Relaxed crystal structures

Bi13O20 (P23), no spin, relaxed in r2SCAN+rVV10:
{"group": "P23", "cell": {"a": 10.237}, "sites": [["Bi", "1a", 0, 0, 0], ["Bi", "1b", 0.5, 0.5, 0.5], ["Bi", "12j", 0.1767, 0.3238, 0.0161], ["Bi", "12j", 0.6745, 0.8192, 0.5104], ["O", "12j", 0.1335, 0.245, 0.4898], ["O", "12j", 0.6347, 0.7455, 0.99], ["O", "4e", 0.1836, 0.1836, 0.1836], ["O", "4e", 0.6814, 0.6814, 0.6814], ["O", "4e", 0.8873, 0.8873, 0.8873], ["O", "4e", 0.3732, 0.3732, 0.3732]]}

Bi13O20 (R3), relaxed in r2SCAN+rVV10:
{"group": "R3", "cell": {"a": 14.464, "c": 17.698}, "sites": [["Bi", "3a", 0, 0, 0], ["Bi", "3a", 0, 0, 0.4742], ["Bi", "9b", 0.005, 0.1654, 0.1498], ["Bi", "9b", 0.0062, 0.1526, 0.6575], ["Bi", "9b", 0.0379, 0.2682, 0.9278], ["Bi", "9b", 0.0403, 0.2666, 0.4297], ["Bi", "9b", 0.1048, 0.7222, 0.6945], ["Bi", "9b", 0.1204, 0.7233, 0.194], ["Bi", "9b", 0.1635, 0.155, 0.3129], ["Bi", "9b", 0.1722, 0.6866, 0.4959], ["O", "3a", 0, 0, 0.1277], ["O", "3a", 0, 0, 0.304], ["O", "3a", 0, 0, 0.6841], ["O", "3a", 0, 0, 0.8849], ["O", "9b", 0.0034, 0.6203, 0.1185], ["O", "9b", 0.0333, 0.344, 0.6924], ["O", "9b", 0.0421, 0.7081, 0.9464], ["O", "9b", 0.0434, 0.3423, 0.1892], ["O", "9b", 0.0473, 0.8365, 0.6916], ["O", "9b", 0.0532, 0.842, 0.1859], ["O", "9b", 0.0671, 0.9213, 0.5343], ["O", "9b", 0.0791, 0.1604, 0.0159], ["O", "9b", 0.1738, 0.4645, 0.4454], ["O", "9b", 0.1755, 0.459, 0.934], ["O", "9b", 0.2019, 0.4054, 0.5907], ["O", "9b", 0.2172, 0.4347, 0.0881]]}

Bi4O7 (Cmcm), no spin, relaxed in r2SCAN+rVV10:
{"group": "Cmcm", "cell": {"a": 11.073, "b": 7.614, "c": 7.725}, "sites": [["Bi", "4a", 0, 0, 0], ["Bi", "4b", 0, 0.5, 0], ["Bi", "8g", 0.2346, 0.2781, 0.25], ["O", "16h", 0.1293, 0.3033, 0.953], ["O", "8g", 0.1307, 0.0285, 0.25], ["O", "4c", 0, 0.3973, 0.25]]}

Bi4O7 (Pnma), relaxed in r2SCAN+rVV10:
{"group": "Pnma", "cell": {"a": 7.755, "b": 11.034, "c": 7.794}, "sites": [["Bi", "4c", 0.0013, 0.25, 0.2474], ["Bi", "4c", 0.0089, 0.25, 0.7933], ["Bi", "8d", 0.2446, 0.5142, 0.526], ["O", "4c", 0.2529, 0.25, 0.1476], ["O", "8d", 0.0458, 0.1077, 0.417], ["O", "8d", 0.0491, 0.6285, 0.9584], ["O", "8d", 0.223, 0.1152, 0.7827]]}

Bi4O7 (P212121), no spin, relaxed in r2SCAN+rVV10:
{"group": "P2_12_12_1", "cell": {"a": 7.782, "b": 7.838, "c": 10.952}, "sites": [["Bi", "4a", 0.0048, 0.0002, 0.2292], ["Bi", "4a", 0.0194, 0.4649, 0.741], ["Bi", "4a", 0.235, 0.7846, 0.5062], ["Bi", "4a", 0.2475, 0.7501, 0.9991], ["O", "4a", 0.0027, 0.3473, 0.5184], ["O", "4a", 0.0451, 0.2435, 0.1299], ["O", "4a", 0.0466, 0.7098, 0.6404], ["O", "4a", 0.201, 0.0329, 0.6091], ["O", "4a", 0.2027, 0.628, 0.1679], ["O", "4a", 0.2044, 0.0756, 0.3577], ["O", "4a", 0.2055, 0.534, 0.8934]]}

Bi4O7 (P212121), relaxed in r2SCAN+rVV10:
{"group": "P2_12_12_1", "cell": {"a": 7.783, "b": 7.842, "c": 10.949}, "sites": [["Bi", "4a", 0.0048, 0.0007, 0.229], ["Bi", "4a", 0.0196, 0.465, 0.7411], ["Bi", "4a", 0.2347, 0.7847, 0.5061], ["Bi", "4a", 0.2476, 0.7502, 0.9991], ["O", "4a", 0.0027, 0.3472, 0.5183], ["O", "4a", 0.0452, 0.2435, 0.1297], ["O", "4a", 0.0468, 0.7098, 0.6405], ["O", "4a", 0.2011, 0.0328, 0.609], ["O", "4a", 0.2029, 0.6283, 0.168], ["O", "4a", 0.2042, 0.0757, 0.3577], ["O", "4a", 0.2053, 0.534, 0.8935]]}

Bi4O7 (Pna21), relaxed in r2SCAN+rVV10:
{"group": "Pna2_1", "cell": {"a": 7.778, "b": 10.933, "c": 7.849}, "sites": [["Bi", "4a", 0.5186, 0.4953, 0.2435], ["Bi", "4a", 0.012, 0.4987, 0.2347], ["Bi", "4a", 0.2127, 0.7459, 0.0165], ["Bi", "4a", 0.7432, 0.7267, 0.4868], ["O", "4a", 0.0859, 0.5365, -0.0194], ["O", "4a", 0.501, 0.6214, 0.4589], ["O", "4a", 0.4635, 0.6412, 0.0684], ["O", "4a", 0.7895, 0.6064, 0.2036], ["O", "4a", 0.1418, 0.6666, 0.2737], ["O", "4a", 0.8891, 0.3366, 0.1747], ["O", "4a", 0.2468, 0.4146, 0.2757]]}

Bi3SnO7 (P1), no spin, relaxed in r2SCAN+rVV10:
{"group": "P1", "cell": {"a": 7.721, "b": 7.649, "c": 7.678, "alpha": 59.77, "beta": 60.56, "gamma": 61.07}, "sites": [["Bi", "1a", 0.013, 0.013, 0.013], ["Bi", "1a", 0.5328, -0.0202, 0.0193], ["Sn", "1a", 0.0197, 0.4816, 0.0075], ["Sn", "1a", 0.0187, -0.026, 0.5212], ["Bi", "1a", 0.4628, 0.5322, 0.5147], ["Bi", "1a", -0.0133, 0.473, 0.5217], ["Bi", "1a", 0.553, -0.0231, 0.5476], ["Bi", "1a", 0.4542, 0.5011, 0.0255], ["O", "1a", 0.3128, 0.4291, 0.4085], ["O", "1a", 0.563, 0.653, 0.6637], ["O", "1a", 0.3957, 0.8847, 0.9139], ["O", "1a", 0.9499, 0.3754, 0.8578], ["O", "1a", 0.9, 0.8296, 0.4486], ["O", "1a", 0.6704, 0.0739, 0.1163], ["O", "1a", 0.1151, 0.6303, 0.094], ["O", "1a", 0.0825, 0.0794, 0.6742], ["O", "1a", 0.952, 0.2406, 0.279], ["O", "1a", 0.3328, 0.8778, 0.333], ["O", "1a", 0.349, 0.3075, 0.9399], ["O", "1a", 0.139, 0.6686, 0.7022], ["O", "1a", 0.7014, 0.0654, 0.6921], ["O", "1a", 0.7134, 0.6601, 0.1134]]}

Bi4O7 (P21), relaxed in r2SCAN+rVV10:
{"group": "P2_1", "cell": {"a": 6.745, "b": 7.751, "c": 6.776, "beta": 109.32}, "sites": [["Bi", "2a", 0.5564, 0.2378, 0.5303], ["Bi", "2a", 0.0039, 0.2435, 0.0071], ["Bi", "2a", 0.4625, 0.0017, 0.9941], ["Bi", "2a", 1.0144, 0.4832, 0.539], ["O", "2a", 0.1093, 0.9917, 0.0966], ["O", "2a", 0.6669, 0.4559, 0.3864], ["O", "2a", 0.6037, 0.0332, 0.3358], ["O", "2a", 0.9121, 0.1875, 0.6722], ["O", "2a", 0.2994, 0.2922, 0.9933], ["O", "2a", 0.6822, 0.1949, -0.0627], ["O", "2a", 0.0734, 0.2851, 0.3278]]}
